Relaxed structures from a DFT study of these cases:
- I in place of one Si atom in the top plane of the Si-terminated NbSi2(10-12) surface
- I in place of one Si atom 0.4 Å below the Si-terminated NbSi2(10-12) surface
- I in place of one Si atom 1.9 Å below the Si-terminated NbSi2(10-12) surface
- I in place of one Si atom 4.1 Å below the Si-terminated NbSi2(10-12) surface

They can include metastable forms, forms that only their symmetry keeps from distorting, and reference structures, such as a clean host or a free molecule. Many lattices were held, and may come from another functional. Learned potentials proposed many of the starting structures, and made any amorphous part.

A slab (1 I, 24 Nb and 51 Si atoms), relaxed in rev-vdW-DF2 with the first 24 atoms held:
76
Lattice="9.6135 0 0 0 10.6258 0 0 0 23.9" pbc="T T F"
Si 1.15 6.619 5.537
Si 5.957 6.619 5.537
Si 3.553 10.208 5.5
Si 8.36 10.208 5.5
Si 2.403 2.51 5.987
Si 7.21 2.51 5.987
Si 3.657 5.579 6.362
Si 8.464 5.579 6.362
Nb 1.202 9.098 6.381
Nb 6.008 9.098 6.381
Nb 0 1.47 6.812
Nb 4.807 1.47 6.812
Nb 1.202 4.468 7.243
Nb 6.008 4.468 7.243
Si 3.657 7.987 7.262
Si 8.464 7.987 7.262
Si 2.403 0.43 7.637
Si 7.21 0.43 7.637
Si 3.553 3.358 8.124
Si 8.36 3.358 8.124
Si 1.15 6.947 8.087
Si 5.957 6.947 8.087
Si 0 9.874 8.573
Si 4.807 9.874 8.573
Si 1.251 2.305 8.931
Si 6.06 2.307 8.923
Nb 3.594 5.831 8.97
Nb 8.402 5.834 8.984
Nb 2.391 8.823 9.415
Nb 7.198 8.824 9.414
Nb 3.603 1.201 9.836
Nb 8.408 1.203 9.838
Si 1.239 4.721 9.829
Si 6.058 4.715 9.82
Si 4.802 7.797 10.233
Si 9.602 7.798 10.222
Si 1.138 0.096 10.719
Si 5.943 0.095 10.705
Si 3.547 3.685 10.681
Si 8.357 3.696 10.71
Si 2.387 6.617 11.148
Si 7.184 6.622 11.164
Nb 6.008 2.591 11.535
Nb 1.192 2.586 11.559
Si 3.659 9.693 11.552
Si 8.462 9.695 11.562
Nb 4.808 5.583 11.948
Nb 0.001 5.608 11.982
Si 3.668 1.498 12.448
Nb 1.182 8.569 12.409
Nb 5.997 8.572 12.444
Si 8.462 1.495 12.453
Si 2.401 4.549 12.799
Si 7.189 4.526 12.879
Si 5.986 0.439 13.244
Si 1.164 0.402 13.321
Si 3.54 7.446 13.273
Si 8.33 7.469 13.293
Si 4.798 3.372 13.739
Si 0.003 3.339 13.808
Nb 3.554 9.935 14.117
Nb 8.387 9.948 14.146
Si 6.023 6.427 14.197
Si 1.239 6.479 14.284
Nb 2.397 2.337 14.508
Nb 7.176 2.318 14.576
Nb 3.632 5.325 14.911
Nb 8.48 5.339 14.968
Si 1.244 8.984 15.043
Si 5.994 9.236 15.098
Si 4.914 1.17 15.307
Si 0.079 1.298 15.321
Si 4.143 7.742 15.633
Si 1.262 4.411 15.685
Si 8.817 7.768 15.666
I 7.087 3.886 16.967

A slab (1 I, 24 Nb and 51 Si atoms), relaxed in rev-vdW-DF2 with the first 24 atoms held:
76
Lattice="9.6135 0 0 0 10.6258 0 0 0 23.9" pbc="T T F"
Si 1.15 6.619 5.537
Si 5.957 6.619 5.537
Si 3.553 10.208 5.5
Si 8.36 10.208 5.5
Si 2.403 2.51 5.987
Si 7.21 2.51 5.987
Si 3.657 5.579 6.362
Si 8.464 5.579 6.362
Nb 1.202 9.098 6.381
Nb 6.008 9.098 6.381
Nb 0 1.47 6.812
Nb 4.807 1.47 6.812
Nb 1.202 4.468 7.243
Nb 6.008 4.468 7.243
Si 3.657 7.987 7.262
Si 8.464 7.987 7.262
Si 2.403 0.43 7.637
Si 7.21 0.43 7.637
Si 3.553 3.358 8.124
Si 8.36 3.358 8.124
Si 1.15 6.947 8.087
Si 5.957 6.947 8.087
Si 0 9.874 8.573
Si 4.807 9.874 8.573
Si 1.254 2.302 8.932
Si 6.061 2.304 8.931
Nb 3.593 5.832 8.974
Nb 8.396 5.831 8.97
Nb 2.388 8.822 9.418
Nb 7.195 8.829 9.41
Nb 3.599 1.2 9.835
Si 1.241 4.708 9.827
Si 6.051 4.715 9.822
Nb 8.411 1.203 9.858
Si 4.795 7.799 10.217
Si 9.593 7.799 10.205
Si 1.145 0.096 10.733
Si 5.941 0.098 10.726
Si 3.553 3.687 10.692
Si 8.354 3.694 10.697
Si 2.386 6.606 11.141
Si 7.186 6.622 11.145
Nb 1.21 2.585 11.558
Nb 6.005 2.589 11.554
Si 3.652 9.689 11.554
Si 8.448 9.673 11.565
Nb 4.806 5.609 11.957
Nb 9.609 5.611 11.967
Si 3.65 1.476 12.446
Nb 1.185 8.548 12.375
Nb 5.991 8.578 12.414
Si 8.46 1.468 12.481
Si 2.393 4.561 12.786
Si 7.174 4.569 12.787
Si 1.175 0.36 13.326
Si 3.533 7.465 13.257
Si 8.332 7.462 13.275
Si 5.979 0.408 13.351
Si 9.598 3.43 13.699
Si 4.758 3.344 13.783
Nb 3.564 9.933 14.132
Nb 8.402 9.919 14.132
Si 1.18 6.481 14.288
Si 5.979 6.491 14.284
Nb 2.387 2.347 14.523
Nb 7.157 2.403 14.505
Nb 3.59 5.328 14.921
Nb 8.39 5.313 14.935
Si 1.245 8.901 14.991
Si 6.022 9.001 15.047
Si 4.835 1.356 15.321
Si 1.18 4.438 15.67
Si 5.935 4.428 15.68
Si 8.729 7.746 15.674
Si 3.937 7.752 15.655
I 9.235 1.26 16.139

A slab (1 I, 24 Nb and 51 Si atoms), relaxed in rev-vdW-DF2 with the first 24 atoms held:
76
Lattice="9.6135 0 0 0 10.6258 0 0 0 23.9" pbc="T T F"
Si 1.15 6.619 5.537
Si 5.957 6.619 5.537
Si 3.553 10.208 5.5
Si 8.36 10.208 5.5
Si 2.403 2.51 5.987
Si 7.21 2.51 5.987
Si 3.657 5.579 6.362
Si 8.464 5.579 6.362
Nb 1.202 9.098 6.381
Nb 6.008 9.098 6.381
Nb 0 1.47 6.812
Nb 4.807 1.47 6.812
Nb 1.202 4.468 7.243
Nb 6.008 4.468 7.243
Si 3.657 7.987 7.262
Si 8.464 7.987 7.262
Si 2.403 0.43 7.637
Si 7.21 0.43 7.637
Si 3.553 3.358 8.124
Si 8.36 3.358 8.124
Si 1.15 6.947 8.087
Si 5.957 6.947 8.087
Si 0 9.874 8.573
Si 4.807 9.874 8.573
Si 1.246 2.309 8.928
Si 6.047 2.305 8.937
Nb 3.594 5.836 8.979
Nb 8.41 5.831 8.97
Nb 2.392 8.828 9.416
Nb 7.202 8.825 9.412
Nb 3.597 1.194 9.842
Nb 8.405 1.202 9.83
Si 1.249 4.716 9.828
Si 6.057 4.719 9.819
Si 4.797 7.809 10.228
Si 9.603 7.801 10.224
Si 1.139 0.097 10.719
Si 5.955 0.103 10.676
Si 3.583 3.665 10.715
Si 8.337 3.7 10.694
Si 2.364 6.618 11.156
Si 7.199 6.603 11.152
Nb 1.202 2.595 11.545
Nb 6.023 2.562 11.537
Si 3.644 9.725 11.583
Si 8.465 9.694 11.57
Nb 4.78 5.626 11.929
Nb 9.606 5.583 11.983
Si 8.503 1.46 12.429
Nb 1.186 8.576 12.411
Nb 6.017 8.586 12.413
Si 3.666 1.524 12.471
Si 2.47 4.511 12.806
Si 7.134 4.445 12.898
Si 5.905 0.514 13.181
Si 3.558 7.512 13.228
Si 1.234 0.426 13.314
Si 8.341 7.472 13.276
Si 9.611 3.378 13.776
Si 6.062 6.328 13.997
Nb 3.663 9.909 14.189
Nb 8.359 9.971 14.182
Si 1.217 6.508 14.254
Nb 7.302 2.258 14.547
Nb 2.41 2.422 14.514
Nb 3.59 5.377 14.949
Nb 8.44 5.397 14.95
Si 1.237 9.121 15.034
Si 6.035 8.631 15.072
Si 0.135 1.407 15.289
Si 5.967 0.297 15.534
Si 1.144 4.473 15.67
Si 3.595 7.754 15.661
Si 8.899 7.801 15.669
I 4.845 3.116 16.001
Si 5.916 6.514 16.31

A slab (1 I, 24 Nb and 51 Si atoms), relaxed in rev-vdW-DF2 with the first 24 atoms held:
76
Lattice="9.6135 0 0 0 10.6258 0 0 0 23.9" pbc="T T F"
Si 1.15 6.619 5.537
Si 5.957 6.619 5.537
Si 3.553 10.208 5.5
Si 8.36 10.208 5.5
Si 2.403 2.51 5.987
Si 7.21 2.51 5.987
Si 3.657 5.579 6.362
Si 8.464 5.579 6.362
Nb 1.202 9.098 6.381
Nb 6.008 9.098 6.381
Nb 0 1.47 6.812
Nb 4.807 1.47 6.812
Nb 1.202 4.468 7.243
Nb 6.008 4.468 7.243
Si 3.657 7.987 7.262
Si 8.464 7.987 7.262
Si 2.403 0.43 7.637
Si 7.21 0.43 7.637
Si 3.553 3.358 8.124
Si 8.36 3.358 8.124
Si 1.15 6.947 8.087
Si 5.957 6.947 8.087
Si 0 9.874 8.573
Si 4.807 9.874 8.573
Si 1.253 2.306 8.931
Si 6.059 2.311 8.948
Nb 3.599 5.83 8.98
Nb 8.406 5.831 8.975
Nb 2.389 8.828 9.409
Nb 7.197 8.828 9.411
Nb 3.596 1.197 9.836
Nb 8.402 1.2 9.835
Si 1.249 4.717 9.829
Si 6.051 4.72 9.826
Si 4.805 7.798 10.213
Si 9.601 7.807 10.208
Si 1.135 0.092 10.726
Si 5.952 0.112 10.694
Si 3.567 3.687 10.718
Si 8.366 3.686 10.692
Si 2.382 6.63 11.147
Si 7.191 6.627 11.131
Nb 1.219 2.582 11.574
Nb 6.007 2.593 11.61
Si 3.645 9.643 11.562
Si 8.46 9.689 11.564
Nb 4.8 5.653 11.933
Nb 0 5.621 11.959
Si 3.564 1.347 12.404
Si 8.497 1.475 12.427
Nb 1.171 8.563 12.405
Nb 5.995 8.568 12.416
Si 2.359 4.605 12.794
Si 7.249 4.599 12.771
Si 5.99 0.389 13.24
Si 3.524 7.483 13.29
Si 8.327 7.472 13.265
Si 1.135 0.364 13.358
Si 9.604 3.333 13.82
I 4.838 3.201 14.204
Si 5.989 6.454 14.199
Nb 3.609 9.942 14.16
Nb 8.358 9.945 14.168
Si 1.177 6.503 14.289
Nb 2.304 2.324 14.493
Nb 7.311 2.268 14.533
Nb 8.413 5.328 14.954
Nb 3.575 5.374 14.967
Si 1.223 9.005 15.046
Si 6.015 8.879 15.07
Si 0.072 1.339 15.356
Si 5.563 0.605 15.612
Si 1.167 4.446 15.696
Si 3.943 7.765 15.7
Si 8.754 7.761 15.661
Si 6.114 4.883 16.059

A slab (1 I, 24 Nb and 51 Si atoms), relaxed in rev-vdW-DF2 with the first 24 atoms held:
76
Lattice="9.6135 0 0 0 10.6258 0 0 0 23.9" pbc="T T F"
Si 1.15 6.619 5.537
Si 5.957 6.619 5.537
Si 3.553 10.208 5.5
Si 8.36 10.208 5.5
Si 2.403 2.51 5.987
Si 7.21 2.51 5.987
Si 3.657 5.579 6.362
Si 8.464 5.579 6.362
Nb 1.202 9.098 6.381
Nb 6.008 9.098 6.381
Nb 0 1.47 6.812
Nb 4.807 1.47 6.812
Nb 1.202 4.468 7.243
Nb 6.008 4.468 7.243
Si 3.657 7.987 7.262
Si 8.464 7.987 7.262
Si 2.403 0.43 7.637
Si 7.21 0.43 7.637
Si 3.553 3.358 8.124
Si 8.36 3.358 8.124
Si 1.15 6.947 8.087
Si 5.957 6.947 8.087
Si 0 9.874 8.573
Si 4.807 9.874 8.573
Si 1.257 2.322 8.931
Si 6.069 2.312 8.935
Nb 3.593 5.833 8.984
Nb 8.382 5.829 8.981
Nb 2.39 8.815 9.436
Nb 7.177 8.806 9.388
Nb 3.607 1.216 9.837
Nb 8.407 1.219 9.846
Si 1.249 4.72 9.84
Si 6.033 4.715 9.837
Si 0.112 7.654 10.167
Si 4.798 7.799 10.227
Si 5.845 0.119 10.707
Si 1.297 0.185 10.69
Si 3.554 3.696 10.712
Si 8.355 3.731 10.692
Si 2.411 6.598 11.192
Si 7.175 6.583 11.184
Nb 1.189 2.611 11.585
Nb 6.015 2.592 11.582
Si 3.647 9.689 11.581
I 8.447 9.709 11.616
Nb 0.005 5.632 12.004
Nb 4.816 5.604 11.999
Nb 1.208 8.575 12.434
Nb 5.951 8.564 12.442
Si 3.673 1.491 12.472
Si 8.473 1.775 12.491
Si 2.393 4.567 12.834
Si 7.2 4.572 12.855
Si 3.536 7.456 13.31
Si 1.199 0.405 13.414
Si 5.952 0.414 13.431
Si 8.288 7.379 13.431
Si 4.808 3.345 13.833
Si 0.035 3.389 13.904
Nb 3.582 9.928 14.155
Si 1.182 6.479 14.34
Nb 8.405 9.928 14.28
Si 5.97 6.475 14.359
Nb 2.407 2.362 14.554
Nb 7.202 2.358 14.584
Nb 3.6 5.315 14.978
Nb 8.406 5.31 15.024
Si 1.237 8.938 15.073
Si 5.992 8.961 15.077
Si 0.058 1.336 15.371
Si 4.833 1.357 15.379
Si 5.962 4.402 15.749
Si 3.856 7.756 15.716
Si 1.197 4.431 15.781
Si 8.756 7.742 15.793
